Relaxed structures from a DFT study of the L12 Al3Sc(111) / 8.1 H atoms per nm² / L12 Al3Sc(111) junction

They can include metastable forms and reference structures, such as a clean host or a free molecule. Learned potentials proposed many of the starting structures, and made any amorphous part.

The stack (90 Al, 7 H and 30 Sc atoms), relaxed in r2SCAN under constraints:
127
Lattice="10.0101 0 0 -5.005 8.669 0 0 0 35" pbc="T T F"
Al 1.668 0 6.5
Sc 6.673 0 6.5
Al -0.834 1.445 6.5
Al 4.171 1.445 6.5
Sc 1.668 2.89 6.5
Al 6.673 2.89 6.5
Al -0.834 4.335 6.5
Al 4.171 4.335 6.5
Sc -3.337 5.779 6.5
Al 1.668 5.779 6.5
Al -0.834 7.224 6.5
Al 4.171 7.224 6.5
Sc 3.337 0 8.859
Al 8.342 0 8.859
Al 0.834 1.445 8.859
Al 5.839 1.445 8.859
Sc -1.668 2.89 8.859
Al 3.337 2.89 8.859
Al 0.834 4.335 8.859
Al 5.839 4.335 8.859
Al -1.668 5.779 8.859
Sc 3.337 5.779 8.859
Al -4.171 7.224 8.859
Al 0.834 7.224 8.859
Al 5 0.001 11.233
Sc 10.007 0.002 11.243
Al 7.513 1.434 11.215
Al 2.508 1.455 11.215
Al -0.006 2.889 11.233
Sc 5.002 2.888 11.243
Al -2.498 4.332 11.22
Al 2.496 4.339 11.232
Al 4.996 5.779 11.223
Al -2.498 7.227 11.22
Al 2.496 7.22 11.232
Sc -0.001 5.779 11.261
Al 1.734 0.034 13.53
Al 6.738 2.855 13.53
Sc 6.667 0.001 13.616
Al -0.813 1.419 13.624
Al 4.192 1.47 13.624
Sc 1.662 2.889 13.616
Al -0.828 4.325 13.606
Al 4.13 4.341 13.593
Sc 6.648 5.779 13.599
Al -0.828 7.234 13.606
Al 4.13 7.217 13.593
Al 1.671 5.779 13.665
H 6.385 5.779 15.517
Al 5.802 4.029 15.711
Al -4.208 7.53 15.711
Al -1.465 5.779 15.894
Sc 3.36 0.005 16.024
Al 8.312 0.028 15.995
Al 5.874 1.383 16.031
Al 0.869 1.507 16.031
Sc -1.645 2.885 16.023
Al 3.307 2.861 15.995
Al 0.893 4.341 16.029
Al 0.893 7.217 16.029
Sc 3.449 5.779 16.127
H 7.428 4.412 16.688
H -2.583 7.147 16.688
H 5.142 4.694 17.242
H 5.142 6.865 17.242
H -1.652 5.78 17.804
H 3.322 5.78 18.057
Al 5.046 0.028 18.434
Al 2.547 1.424 18.436
Al 7.552 1.467 18.436
Al 0.041 2.862 18.433
Sc 5.057 2.931 18.37
Al 2.487 4.2 18.423
Al 2.487 7.36 18.423
Sc -4.954 8.628 18.37
Sc 0.093 5.78 18.46
Al -2.351 4.241 18.6
Al -2.351 7.319 18.6
Al 5.121 5.78 18.694
Al 1.698 0.018 20.846
Sc 6.716 0.003 20.812
Al -0.788 1.445 20.8
Al 4.217 1.446 20.8
Sc 1.711 2.888 20.812
Al 6.703 2.873 20.845
Al 4.213 4.315 20.837
Al 1.748 5.78 20.825
Al 4.212 7.245 20.837
Al -0.763 4.338 20.852
Sc -3.27 5.78 20.871
Al -0.763 7.222 20.852
Sc 3.39 0.004 23.184
Al 8.393 0.004 23.203
Al 0.881 1.443 23.201
Al 5.886 1.447 23.201
Sc -1.615 2.886 23.184
Al 3.388 2.887 23.203
Al 0.892 4.332 23.208
Al 5.886 4.328 23.212
Al -1.604 5.78 23.218
Sc 3.391 5.78 23.185
Al -4.124 7.231 23.212
Al 0.892 7.227 23.208
Sc 0.051 0 25.574
Al 5.056 0 25.574
Al 2.554 1.445 25.574
Al 7.559 1.445 25.574
Al 0.051 2.89 25.574
Sc 5.056 2.89 25.574
Al -2.451 4.335 25.574
Al 2.554 4.335 25.574
Sc 0.051 5.78 25.574
Al 5.056 5.78 25.574
Al -2.451 7.224 25.574
Al 2.554 7.224 25.574
Al 1.72 0 27.933
Sc 6.725 0 27.933
Al -0.783 1.445 27.933
Al 4.222 1.445 27.933
Sc 1.72 2.89 27.933
Al 6.725 2.89 27.933
Al -0.783 4.335 27.933
Al 4.222 4.335 27.933
Sc -3.285 5.78 27.933
Al 1.72 5.78 27.933
Al -0.783 7.224 27.933
Al 4.222 7.224 27.933

The stack (90 Al, 7 H and 30 Sc atoms), relaxed in r2SCAN under constraints:
127
Lattice="10.0101 0 0 -5.005 8.669 0 0 0 35" pbc="T T F"
Al 1.668 0 6.5
Sc 6.673 0 6.5
Al -0.834 1.445 6.5
Al 4.171 1.445 6.5
Sc 1.668 2.89 6.5
Al 6.673 2.89 6.5
Al -0.834 4.335 6.5
Al 4.171 4.335 6.5
Sc -3.337 5.779 6.5
Al 1.668 5.779 6.5
Al -0.834 7.224 6.5
Al 4.171 7.224 6.5
Sc 3.337 0 8.859
Al 8.342 0 8.859
Al 0.834 1.445 8.859
Al 5.839 1.445 8.859
Sc -1.668 2.89 8.859
Al 3.337 2.89 8.859
Al 0.834 4.335 8.859
Al 5.839 4.335 8.859
Al -1.668 5.779 8.859
Sc 3.337 5.779 8.859
Al -4.171 7.224 8.859
Al 0.834 7.224 8.859
Al 5.004 0.001 11.225
Al 2.505 1.444 11.226
Al 7.508 1.449 11.224
Al -0.005 2.89 11.223
Al -2.498 4.334 11.227
Al 2.507 4.336 11.224
Al 5.004 5.782 11.227
Al -2.502 7.225 11.228
Al 2.506 7.219 11.224
Sc -0.001 0.001 11.251
Sc 5.008 2.895 11.251
Sc 0.001 5.779 11.251
Al 4.17 1.443 13.564
Al 9.16 1.449 13.591
Sc 1.657 2.893 13.598
Al 6.667 2.9 13.607
Al -0.84 4.338 13.605
Al 4.184 4.333 13.608
Al 1.682 5.767 13.59
Sc 6.673 5.777 13.607
Al -0.841 7.229 13.6
Al 4.177 7.221 13.606
Al -3.328 8.666 13.6
Sc 1.678 8.659 13.598
Al 0.78 1.411 15.915
Al 6.016 1.388 15.941
Al 3.198 3.013 15.941
Al 0.834 7.158 15.916
Sc 3.39 0.086 15.992
Sc -1.666 2.896 15.988
Al 0.799 4.337 15.996
Al 5.847 4.348 16.023
Al -1.677 5.785 15.967
Sc 3.344 5.782 15.989
Al -4.159 7.221 15.966
Al 3.357 8.638 15.995
H 4.404 1.846 16.525
H 3.723 0.665 17.922
Al 2.184 1.639 18.155
Al 0.331 8.491 18.153
Al -2.662 6.945 18.269
Al 7.542 1.438 18.385
Al -0.113 2.89 18.426
Al 7.437 4.238 18.424
Al 2.481 4.36 18.387
Al 4.96 5.667 18.424
Sc -0.036 5.756 18.41
Al 2.561 7.124 18.427
Sc 5.002 8.625 18.409
Sc 4.878 2.671 18.451
H -0.96 7.374 18.926
H -3.143 8.635 18.922
H 5.043 0.771 19.67
H 3.154 1.863 19.669
H -2.502 7.226 20.198
Al 9.142 1.397 20.822
Sc 1.681 2.816 20.762
Al 6.659 2.849 20.835
Al -0.863 4.265 20.818
Al 4.146 4.3 20.833
Al 1.648 5.725 20.822
Sc 6.627 5.699 20.849
Al 4.129 7.163 20.819
Sc 1.599 8.642 20.762
Al -0.823 7.054 20.995
Al -3.486 8.593 20.996
Al 4.179 1.456 21.118
Sc 8.322 2.843 23.205
Al 0.803 4.299 23.204
Al 5.803 4.267 23.233
Sc 3.311 5.736 23.205
Al 3.325 8.622 23.205
Al 0.796 1.414 23.251
Al 5.85 1.388 23.267
Al 3.285 2.868 23.267
Al -1.696 5.717 23.252
Al 0.829 7.174 23.25
Al 5.802 7.168 23.252
Sc -1.694 8.62 23.254
Al 2.477 1.395 25.612
Al 7.482 1.395 25.612
Al -0.026 2.84 25.612
Sc 4.979 2.84 25.612
Al 2.477 4.285 25.612
Al 7.482 4.285 25.612
Sc -0.026 5.73 25.612
Al 4.979 5.73 25.612
Al -2.528 7.174 25.612
Al 2.477 7.174 25.612
Al -0.026 8.619 25.612
Sc 4.979 8.619 25.612
Al 4.145 1.395 27.972
Al 9.15 1.395 27.972
Sc 1.643 2.84 27.972
Al 6.648 2.84 27.972
Al -0.86 4.285 27.972
Al 4.145 4.285 27.972
Al 1.643 5.73 27.972
Sc 6.648 5.73 27.972
Al -0.86 7.174 27.972
Al 4.145 7.174 27.972
Al -3.362 8.619 27.972
Sc 1.643 8.619 27.972

The stack (90 Al, 7 H and 30 Sc atoms), relaxed in r2SCAN under constraints:
127
Lattice="10.0101 0 0 -5.005 8.669 0 0 0 35" pbc="T T F"
Al 1.668 0 6.5
Sc 6.673 0 6.5
Al -0.834 1.445 6.5
Al 4.171 1.445 6.5
Sc 1.668 2.89 6.5
Al 6.673 2.89 6.5
Al -0.834 4.335 6.5
Al 4.171 4.335 6.5
Sc -3.337 5.779 6.5
Al 1.668 5.779 6.5
Al -0.834 7.224 6.5
Al 4.171 7.224 6.5
Sc 3.337 0 8.859
Al 8.342 0 8.859
Al 0.834 1.445 8.859
Al 5.839 1.445 8.859
Sc -1.668 2.89 8.859
Al 3.337 2.89 8.859
Al 0.834 4.335 8.859
Al 5.839 4.335 8.859
Al -1.668 5.779 8.859
Sc 3.337 5.779 8.859
Al -4.171 7.224 8.859
Al 0.834 7.224 8.859
Al 5 0.004 11.231
Al 7.515 1.436 11.216
Al 2.51 1.454 11.216
Al -0.005 2.886 11.233
Sc 5.006 2.889 11.247
Al -2.499 4.33 11.213
Al 2.496 4.339 11.231
Al 4.987 5.778 11.226
Al -2.497 7.23 11.216
Al 2.496 7.219 11.23
Sc -0.002 5.781 11.259
Sc 5.003 8.667 11.251
Al 1.734 0.03 13.541
Al 6.741 2.86 13.537
Sc 6.671 0.007 13.611
Al -0.81 1.412 13.635
Al 4.193 1.472 13.629
Sc 1.669 2.885 13.616
Al -0.838 4.319 13.593
Al 4.133 4.345 13.6
Sc 6.653 5.782 13.573
Al -0.826 7.235 13.608
Al 4.126 7.208 13.611
Al 1.668 5.784 13.658
H 6.487 5.782 15.488
Al 5.808 4.059 15.714
Al -4.212 7.498 15.72
Al 0.817 4.312 15.908
Al -1.479 5.784 15.887
Sc 3.36 0.009 16.031
Al 8.312 0.012 16.009
Al 5.873 1.394 16.032
Al 0.876 1.487 16.046
Al 3.322 2.844 16
Sc -1.64 2.873 16.038
Al 0.874 7.254 16.002
Sc 3.398 5.748 16.163
H 7.448 4.409 16.704
H -2.556 7.138 16.707
H 5.156 4.713 17.231
H 5.148 6.844 17.244
H 1.747 5.125 17.26
H -1.604 5.77 17.815
Al 5.078 0.011 18.443
Al 2.555 1.439 18.438
Sc 5.064 2.951 18.373
Sc 0.169 5.751 18.439
Sc -4.942 8.603 18.383
Al 7.567 1.442 18.451
Al 0.058 2.842 18.458
Al 2.559 7.289 18.499
Al -2.337 4.248 18.612
Al 2.624 4.285 18.604
Al -2.331 7.304 18.608
Al 5.019 5.778 18.73
Sc 6.728 0.01 20.846
Al -0.776 1.448 20.82
Al 4.228 1.436 20.811
Sc 1.721 2.88 20.846
Al 1.717 0.012 20.857
Al 6.722 2.875 20.86
Al -0.752 4.337 20.868
Al 4.25 4.291 20.905
Sc -3.267 5.78 20.883
Al 1.755 5.782 20.862
Al -0.746 7.211 20.859
Al 4.233 7.26 20.883
Sc 3.405 0.001 23.203
Al 8.407 0.006 23.233
Al 0.895 1.44 23.223
Al 5.9 1.448 23.222
Sc -1.602 2.886 23.209
Al 3.402 2.883 23.233
Al 0.904 4.332 23.233
Al 5.905 4.328 23.239
Al -1.59 5.778 23.234
Sc 3.404 5.781 23.218
Al -4.107 7.23 23.234
Al 0.903 7.226 23.232
Al 2.57 1.444 25.598
Al 7.575 1.444 25.598
Al 0.067 2.889 25.598
Sc 5.072 2.889 25.598
Al -2.435 4.333 25.598
Al 2.57 4.333 25.598
Sc 0.067 5.778 25.598
Al 5.072 5.778 25.598
Al -2.435 7.223 25.598
Al 2.57 7.223 25.598
Sc -4.938 8.668 25.598
Al 0.067 8.668 25.598
Al -0.767 1.444 27.957
Al 4.238 1.444 27.957
Sc 1.736 2.889 27.957
Al 6.741 2.889 27.957
Al -0.767 4.333 27.957
Al 4.238 4.333 27.957
Sc -3.269 5.778 27.957
Al 1.736 5.778 27.957
Al -0.767 7.223 27.957
Al 4.238 7.223 27.957
Al -3.269 8.668 27.957
Sc 1.736 8.668 27.957

The stack (90 Al, 7 H and 30 Sc atoms), relaxed in r2SCAN under constraints:
127
Lattice="10.0101 0 0 -5.005 8.669 0 0 0 35" pbc="T T F"
Al 1.668 0 6.5
Sc 6.673 0 6.5
Al -0.834 1.445 6.5
Al 4.171 1.445 6.5
Sc 1.668 2.89 6.5
Al 6.673 2.89 6.5
Al -0.834 4.335 6.5
Al 4.171 4.335 6.5
Sc -3.337 5.779 6.5
Al 1.668 5.779 6.5
Al -0.834 7.224 6.5
Al 4.171 7.224 6.5
Sc 3.337 0 8.859
Al 8.342 0 8.859
Al 0.834 1.445 8.859
Al 5.839 1.445 8.859
Sc -1.668 2.89 8.859
Al 3.337 2.89 8.859
Al 0.834 4.335 8.859
Al 5.839 4.335 8.859
Al -1.668 5.779 8.859
Sc 3.337 5.779 8.859
Al -4.171 7.224 8.859
Al 0.834 7.224 8.859
Al 5.007 0.001 11.226
Al 2.504 1.446 11.229
Al 7.513 1.443 11.227
Al -0.002 2.885 11.233
Sc 5.005 2.889 11.246
Al -2.498 4.327 11.221
Al 2.498 4.337 11.226
Sc 0.003 5.776 11.244
Al 4.995 5.78 11.22
Al -2.498 7.235 11.221
Al 2.5 7.22 11.237
Sc 10.006 0.001 11.252
Al 1.677 0.015 13.597
Sc 6.668 0.002 13.624
Al -0.829 1.44 13.646
Al 4.175 1.463 13.615
Sc 1.664 2.886 13.616
Al 6.707 2.87 13.577
Al -0.817 4.314 13.589
Al 4.13 4.349 13.576
Al 1.652 5.77 13.631
Sc 6.666 5.785 13.567
Al -0.83 7.23 13.573
Al 4.139 7.221 13.601
Al 5.799 4.288 15.717
Al -1.653 5.756 15.817
Al -4.207 7.349 15.852
Sc 3.385 0.003 16.007
Al 8.364 0.031 16.016
Al 5.844 1.442 16.009
Al 0.845 1.471 16.026
Al 3.322 2.877 15.993
Al 0.842 4.324 15.999
Al 0.976 7.276 15.968
Sc 8.299 2.927 16.087
Sc 3.372 5.757 16.087
H -0.597 6.978 16.72
H -2.59 7.215 16.676
H 6.811 3.876 17.19
H 4.938 4.979 17.185
H -1.947 5.78 17.917
H 5.877 7.047 17.888
Sc 5.112 3.124 18.345
Al 2.534 1.524 18.431
Al 0.069 2.874 18.427
Sc -0.061 5.821 18.38
Al 2.403 7.305 18.421
Sc 4.986 8.667 18.45
Al 5.007 0.135 18.485
Al 7.487 1.403 18.464
Al 2.424 4.314 18.467
Al -2.417 7.489 18.6
Al -2.243 4.112 18.729
Al 4.625 5.917 18.736
H 6.209 5.043 18.96
Al 4.141 1.458 20.808
Al 9.131 1.477 20.839
Al 1.653 5.785 20.823
Al 1.633 0.014 20.877
Sc 1.624 2.884 20.868
Al 6.622 2.851 20.899
Al 4.101 4.295 20.895
Al -0.81 4.383 20.931
Sc 6.609 5.747 20.852
Al -0.86 7.232 20.866
Al 4.14 7.294 20.94
Sc 1.636 8.666 20.867
Sc 3.3 0.006 23.217
Al 0.793 1.441 23.242
Al 5.795 1.447 23.242
Al 3.299 2.888 23.244
Sc 8.309 2.886 23.231
Al -1.708 5.783 23.245
Sc 3.291 5.782 23.23
Al 0.79 7.219 23.236
Al 5.802 7.223 23.249
Al 8.297 0.007 23.26
Al 0.801 4.337 23.257
Al 5.798 4.332 23.251
Al 4.966 0.002 25.614
Sc 9.971 0.002 25.614
Al 2.463 1.446 25.614
Al 7.468 1.446 25.614
Al -0.039 2.891 25.614
Sc 4.966 2.891 25.614
Al 2.463 4.336 25.614
Al 7.468 4.336 25.614
Sc -0.039 5.781 25.614
Al 4.966 5.781 25.614
Al -2.542 7.226 25.614
Al 2.463 7.226 25.614
Al 1.629 0.002 27.973
Sc 6.634 0.002 27.973
Al 4.132 1.446 27.973
Al 9.137 1.446 27.973
Sc 1.629 2.891 27.973
Al 6.634 2.891 27.973
Al -0.873 4.336 27.973
Al 4.132 4.336 27.973
Al 1.629 5.781 27.973
Sc 6.634 5.781 27.973
Al -0.873 7.226 27.973
Al 4.132 7.226 27.973

The stack (90 Al, 7 H and 30 Sc atoms), relaxed in r2SCAN under constraints:
127
Lattice="10.0101 0 0 -5.005 8.669 0 0 0 35" pbc="T T F"
Al 1.668 0 6.5
Sc 6.673 0 6.5
Al -0.834 1.445 6.5
Al 4.171 1.445 6.5
Sc 1.668 2.89 6.5
Al 6.673 2.89 6.5
Al -0.834 4.335 6.5
Al 4.171 4.335 6.5
Sc -3.337 5.779 6.5
Al 1.668 5.779 6.5
Al -0.834 7.224 6.5
Al 4.171 7.224 6.5
Sc 3.337 0 8.859
Al 8.342 0 8.859
Al 0.834 1.445 8.859
Al 5.839 1.445 8.859
Sc -1.668 2.89 8.859
Al 3.337 2.89 8.859
Al 0.834 4.335 8.859
Al 5.839 4.335 8.859
Al -1.668 5.779 8.859
Sc 3.337 5.779 8.859
Al -4.171 7.224 8.859
Al 0.834 7.224 8.859
Al 5.003 0 11.23
Al 7.513 1.435 11.22
Al 2.507 1.456 11.214
Al -0.008 2.888 11.232
Sc 5.007 2.89 11.24
Al -2.496 4.33 11.219
Al 2.496 4.341 11.231
Al 4.992 5.781 11.221
Al -2.496 7.231 11.218
Al 2.496 7.218 11.234
Sc 10.007 0.001 11.251
Sc -0.001 5.778 11.265
Al 1.729 0.034 13.539
Al 6.731 2.858 13.54
Sc 6.665 0 13.623
Al -0.818 1.42 13.636
Al 4.189 1.452 13.597
Sc 1.658 2.892 13.611
Al -0.826 4.321 13.618
Al 4.137 4.35 13.585
Sc 6.657 5.784 13.585
Al -0.825 7.233 13.612
Al 4.128 7.216 13.599
Al 1.667 5.78 13.67
H 6.501 5.779 15.497
Al 5.811 4.067 15.718
Al -4.218 7.517 15.719
Al 3.351 2.845 15.866
Al -1.479 5.778 15.892
Al 8.29 0.032 16.016
Al 5.848 1.399 16.036
Al 0.865 1.51 16.05
Sc -1.654 2.878 16.043
Al 0.897 4.34 16.05
Al 0.881 7.216 16.04
Sc -1.659 8.665 16.027
Sc 3.456 5.806 16.125
H 7.388 4.383 16.72
H -2.627 7.168 16.715
H 5.025 4.709 17.205
H 5.075 6.84 17.211
H 3.195 2.977 17.698
H -1.685 5.775 17.789
Al 5.022 0.02 18.45
Al 0.048 2.88 18.443
Sc 4.987 2.942 18.389
Sc 5.012 8.62 18.39
Al 2.501 1.387 18.51
Al 7.517 1.449 18.45
Sc 0.059 5.788 18.476
Al 2.494 7.263 18.478
Al -2.395 4.242 18.613
Al 2.492 4.428 18.58
Al -2.407 7.299 18.614
Al 4.967 5.787 18.724
Sc 6.667 0.017 20.844
Al 4.165 1.446 20.829
Al -0.836 1.455 20.822
Al 1.644 0.012 20.876
Sc 1.655 2.894 20.863
Al 6.656 2.878 20.868
Al -0.815 4.347 20.875
Al 4.168 4.306 20.891
Sc -3.332 5.777 20.882
Al 1.673 5.802 20.887
Al -0.819 7.232 20.871
Al 4.165 7.261 20.881
Sc 3.337 0.009 23.216
Al 8.342 0.012 23.237
Al 0.829 1.447 23.233
Al 5.836 1.454 23.232
Sc -1.666 2.893 23.213
Al 3.338 2.891 23.243
Al 0.837 4.341 23.245
Al 5.837 4.335 23.244
Al -1.659 5.786 23.243
Sc 3.338 5.786 23.226
Al -4.175 7.233 23.24
Al 0.837 7.238 23.242
Sc 0 0.006 25.607
Al 5.005 0.006 25.607
Al 2.503 1.451 25.607
Al 7.508 1.451 25.607
Al 0 2.896 25.607
Sc 5.005 2.896 25.607
Al -2.502 4.341 25.607
Al 2.503 4.341 25.607
Sc 0 5.785 25.607
Al 5.005 5.785 25.607
Al -2.502 7.23 25.607
Al 2.503 7.23 25.607
Al 1.669 0.006 27.966
Sc 6.674 0.006 27.966
Al -0.834 1.451 27.966
Al 4.171 1.451 27.966
Sc 1.669 2.896 27.966
Al 6.674 2.896 27.966
Al -0.834 4.341 27.966
Al 4.171 4.341 27.966
Sc -3.336 5.785 27.966
Al 1.669 5.785 27.966
Al -0.834 7.23 27.966
Al 4.171 7.23 27.966

One of the parted halves (54 Al, 3 H and 18 Sc atoms), relaxed in r2SCAN with the first 24 atoms held:
75
Lattice="10.0101 0 0 -5.005 8.669 0 0 0 35" pbc="T T F"
Al 1.668 0 6.5
Sc 6.673 0 6.5
Al -0.834 1.445 6.5
Al 4.171 1.445 6.5
Sc 1.668 2.89 6.5
Al 6.673 2.89 6.5
Al -0.834 4.335 6.5
Al 4.171 4.335 6.5
Sc -3.337 5.779 6.5
Al 1.668 5.779 6.5
Al -0.834 7.224 6.5
Al 4.171 7.224 6.5
Sc 3.337 0 8.859
Al 8.342 0 8.859
Al 0.834 1.445 8.859
Al 5.839 1.445 8.859
Sc -1.668 2.89 8.859
Al 3.337 2.89 8.859
Al 0.834 4.335 8.859
Al 5.839 4.335 8.859
Al -1.668 5.779 8.859
Sc 3.337 5.779 8.859
Al -4.171 7.224 8.859
Al 0.834 7.224 8.859
Sc 0 0 11.238
Al 5.003 0.001 11.228
Al 2.506 1.44 11.231
Al 7.509 1.45 11.232
Al -0.001 2.89 11.226
Sc 5.005 2.89 11.236
Al -2.501 4.331 11.232
Al 2.506 4.339 11.23
Sc -0.001 5.779 11.237
Al 5.002 5.779 11.228
Al -2.5 7.229 11.23
Al 2.504 7.221 11.233
Al 1.665 0.003 13.594
Al 4.166 1.443 13.585
Al 9.17 1.451 13.585
Sc 1.661 2.895 13.613
Al 6.669 2.891 13.589
Al -0.84 4.332 13.591
Al 4.166 4.339 13.583
Sc -3.334 5.784 13.615
Al 1.666 5.78 13.594
Al -0.841 7.235 13.584
Al 4.167 7.221 13.585
Sc 1.668 8.665 13.62
Sc 3.335 0.003 15.918
Al 3.336 2.892 15.942
Sc 8.329 2.89 15.918
Sc 3.331 5.787 15.912
Al 8.346 0.012 15.981
Al 5.851 1.415 16.007
Al 0.845 1.452 15.987
Al 0.847 4.307 16.033
Al 5.831 4.356 15.975
Al -1.666 5.77 15.988
Al 0.838 7.237 16.026
Al 5.852 7.197 16.02
Sc 0.011 0.004 18.315
Sc 4.985 2.895 18.269
Sc -0.007 5.761 18.341
Al 4.985 0.018 18.431
Al 2.499 1.505 18.415
Al 7.485 1.453 18.44
Al 0.002 2.844 18.385
Al 2.523 4.294 18.392
Al 7.425 4.362 18.416
Al 4.969 5.773 18.428
Al -2.513 7.17 18.392
Al 2.488 7.306 18.41
H -0.888 4.203 19.307
H 1.789 5.76 19.299
H -3.216 8.652 19.294

One of the parted halves (36 Al, 4 H and 12 Sc atoms), relaxed in r2SCAN with the first 24 atoms held:
52
Lattice="10.0101 0 0 -5.005 8.669 0 0 0 35" pbc="T T F"
Al 2.458 1.417 25.61
Al 7.463 1.417 25.61
Al -0.045 2.862 25.61
Sc 4.96 2.862 25.61
Al 2.458 4.307 25.61
Al 7.463 4.307 25.61
Sc -0.045 5.752 25.61
Al 4.96 5.752 25.61
Al -2.547 7.197 25.61
Al 2.458 7.197 25.61
Al -0.045 8.641 25.61
Sc 4.96 8.641 25.61
Al 4.126 1.417 27.969
Al 9.131 1.417 27.969
Sc 1.623 2.862 27.969
Al 6.629 2.862 27.969
Al -0.879 4.307 27.969
Al 4.126 4.307 27.969
Al 1.623 5.752 27.969
Sc 6.629 5.752 27.969
Al -0.879 7.197 27.969
Al 4.126 7.197 27.969
Al -3.382 8.641 27.969
Sc 1.623 8.641 27.969
H 4.82 0.042 19.901
H 2.595 1.301 19.892
H -0.149 2.833 19.881
H 4.856 5.766 19.884
Al 9.126 1.378 20.806
Al 4.206 1.518 20.844
Sc 1.646 2.841 20.848
Al 6.683 2.88 20.784
Al 4.144 4.288 20.804
Al -0.857 4.367 20.792
Al 1.659 5.758 20.773
Al -0.867 7.155 20.813
Al 4.135 7.26 20.789
Al -3.365 8.606 20.841
Sc 6.629 5.765 20.882
Sc 1.612 8.654 20.88
Al 0.777 1.388 23.175
Al 5.803 1.44 23.22
Al 3.275 2.867 23.25
Al 0.783 4.328 23.178
Al 5.781 4.276 23.184
Al 0.776 7.167 23.183
Al 5.781 7.21 23.217
Sc 8.308 2.866 23.273
Al -1.727 5.754 23.252
Sc 3.299 5.759 23.269
Sc -1.701 8.645 23.267
Al 3.278 8.643 23.256

One of the parted halves (45 Al, 2 H and 15 Sc atoms), relaxed in r2SCAN with the first 24 atoms held:
62
Lattice="10.0101 0 0 -5.005 8.669 0 0 0 35" pbc="T T F"
Al 1.668 0 6.5
Sc 6.673 0 6.5
Al -0.834 1.445 6.5
Al 4.171 1.445 6.5
Sc 1.668 2.89 6.5
Al 6.673 2.89 6.5
Al -0.834 4.335 6.5
Al 4.171 4.335 6.5
Sc -3.337 5.779 6.5
Al 1.668 5.779 6.5
Al -0.834 7.224 6.5
Al 4.171 7.224 6.5
Sc 3.337 0 8.859
Al 8.342 0 8.859
Al 0.834 1.445 8.859
Al 5.839 1.445 8.859
Sc -1.668 2.89 8.859
Al 3.337 2.89 8.859
Al 0.834 4.335 8.859
Al 5.839 4.335 8.859
Al -1.668 5.779 8.859
Sc 3.337 5.779 8.859
Al -4.171 7.224 8.859
Al 0.834 7.224 8.859
Al 5.005 0 11.221
Al 2.503 1.444 11.222
Al 7.509 1.447 11.219
Al -0.001 2.89 11.222
Al -2.501 4.332 11.219
Al 2.503 4.336 11.221
Al 5.005 5.779 11.221
Al -2.5 7.228 11.228
Al 2.505 7.221 11.227
Sc 5.003 2.89 11.258
Sc 0.002 5.783 11.253
Sc -5.003 8.666 11.254
Sc 6.675 0.008 13.559
Al -0.817 1.442 13.606
Al 4.175 1.451 13.648
Sc 1.678 2.89 13.552
Al 6.65 2.89 13.635
Al -0.817 4.339 13.607
Al 4.176 4.329 13.648
Sc 6.675 5.772 13.559
Al -0.836 7.209 13.624
Al 4.168 7.241 13.625
Al 1.641 0.001 13.652
Al 1.641 5.779 13.651
Sc -1.661 2.889 15.912
Al 8.403 0.047 16.049
Al -1.607 5.731 16.046
Sc 3.332 5.81 15.96
Al 0.799 7.197 16.027
Al 5.806 7.25 16.03
Sc -1.673 8.638 15.96
Al 0.838 1.45 16.084
Al 5.843 1.456 16.062
Al 3.372 2.889 16.091
Al 0.839 4.329 16.084
Al 5.842 4.322 16.061
H -2.559 7.1 16.934
H 2.449 7.351 16.932

One of the parted halves (45 Al, 5 H and 15 Sc atoms), relaxed in r2SCAN with the first 24 atoms held:
65
Lattice="10.0101 0 0 -5.005 8.669 0 0 0 35" pbc="T T F"
Al 2.458 1.417 25.61
Al 7.463 1.417 25.61
Al -0.045 2.862 25.61
Sc 4.96 2.862 25.61
Al 2.458 4.307 25.61
Al 7.463 4.307 25.61
Sc -0.045 5.752 25.61
Al 4.96 5.752 25.61
Al -2.547 7.197 25.61
Al 2.458 7.197 25.61
Al -0.045 8.641 25.61
Sc 4.96 8.641 25.61
Al 4.126 1.417 27.969
Al 9.131 1.417 27.969
Sc 1.623 2.862 27.969
Al 6.629 2.862 27.969
Al -0.879 4.307 27.969
Al 4.126 4.307 27.969
Al 1.623 5.752 27.969
Sc 6.629 5.752 27.969
Al -0.879 7.197 27.969
Al 4.126 7.197 27.969
Al -3.382 8.641 27.969
Sc 1.623 8.641 27.969
H 5.83 1.312 17.503
H 3.141 2.932 17.513
H 0.9 4.208 17.521
H -1.862 5.803 17.512
H -4.081 7.11 17.522
Al 7.519 1.459 18.417
Al 2.458 7.243 18.413
Al 2.423 1.432 18.48
Al -0.052 2.832 18.467
Sc 4.946 2.867 18.481
Al 7.431 4.298 18.476
Al 2.504 4.417 18.476
Sc -0.055 5.753 18.476
Al 4.954 5.75 18.465
Al -2.491 7.295 18.474
Al -0.047 8.628 18.453
Sc 4.991 8.638 18.514
Al 4.113 1.399 20.803
Al 6.627 2.858 20.832
Al -0.89 4.292 20.801
Al 1.616 5.773 20.838
Al 4.112 7.177 20.811
Al 9.143 1.406 20.873
Sc 1.624 2.879 20.915
Al 4.145 4.291 20.868
Sc 6.632 5.763 20.912
Al -0.862 7.182 20.869
Al -3.388 8.652 20.871
Sc 1.628 8.653 20.915
Al 5.794 1.421 23.247
Al 3.292 2.865 23.249
Sc 8.297 2.869 23.203
Al 0.787 4.312 23.249
Al -1.713 5.755 23.25
Sc 3.291 5.754 23.2
Al 5.793 7.201 23.249
Sc -1.711 8.646 23.205
Al 0.79 1.421 23.251
Al 5.796 4.313 23.252
Al 0.791 7.202 23.25
Al 3.291 8.645 23.25
